Relaxed crystal structures

Rb2NaCrCl6 (Fm-3m), relaxed in HSE06:
{"group": "Fm-3m", "cell": {"a": 10.224}, "sites": [["Rb", "8c", 0.25, 0.25, 0.25], ["Na", "4a", 0, 0, 0], ["Cr", "4b", 0.5, 0.5, 0.5], ["Cl", "24e", 0.2696, 0, 0]]}

Cs2KMoCl6 (Fm-3m), relaxed in HSE06:
{"group": "Fm-3m", "cell": {"a": 10.909}, "sites": [["Cs", "8c", 0.25, 0.25, 0.25], ["K", "4a", 0, 0, 0], ["Mo", "4b", 0.5, 0.5, 0.5], ["Cl", "24e", 0.2755, 0, 0]]}

Rb2NaMoCl6 (Fm-3m), relaxed in HSE06:
{"group": "Fm-3m", "cell": {"a": 10.379}, "sites": [["Rb", "8c", 0.25, 0.25, 0.25], ["Na", "4a", 0, 0, 0], ["Mo", "4b", 0.5, 0.5, 0.5], ["Cl", "24e", 0.2643, 0, 0]]}

Rb2KCrCl6 (Fm-3m), relaxed in HSE06:
{"group": "Fm-3m", "cell": {"a": 10.635}, "sites": [["Rb", "8c", 0.25, 0.25, 0.25], ["K", "4a", 0, 0, 0], ["Cr", "4b", 0.5, 0.5, 0.5], ["Cl", "24e", 0.2789, 0, 0]]}

Cs2NaCrCl6 (Fm-3m), relaxed in HSE06:
{"group": "Fm-3m", "cell": {"a": 10.397}, "sites": [["Cs", "8c", 0.25, 0.25, 0.25], ["Na", "4a", 0, 0, 0], ["Cr", "4b", 0.5, 0.5, 0.5], ["Cl", "24e", 0.2723, 0, 0]]}

Cs2KCrCl6 (Fm-3m), relaxed in HSE06:
{"group": "Fm-3m", "cell": {"a": 10.757}, "sites": [["Cs", "8c", 0.25, 0.25, 0.25], ["K", "4a", 0, 0, 0], ["Cr", "4b", 0.5, 0.5, 0.5], ["Cl", "24e", 0.2806, 0, 0]]}

Cs2NaMoCl6 (Fm-3m), relaxed in HSE06:
{"group": "Fm-3m", "cell": {"a": 10.53}, "sites": [["Cs", "8c", 0.25, 0.25, 0.25], ["Na", "4a", 0, 0, 0], ["Mo", "4b", 0.5, 0.5, 0.5], ["Cl", "24e", 0.2667, 0, 0]]}

Rb2KMoCl6 (Fm-3m), relaxed in HSE06:
{"group": "Fm-3m", "cell": {"a": 10.801}, "sites": [["Rb", "8c", 0.25, 0.25, 0.25], ["K", "4a", 0, 0, 0], ["Mo", "4b", 0.5, 0.5, 0.5], ["Cl", "24e", 0.274, 0, 0]]}
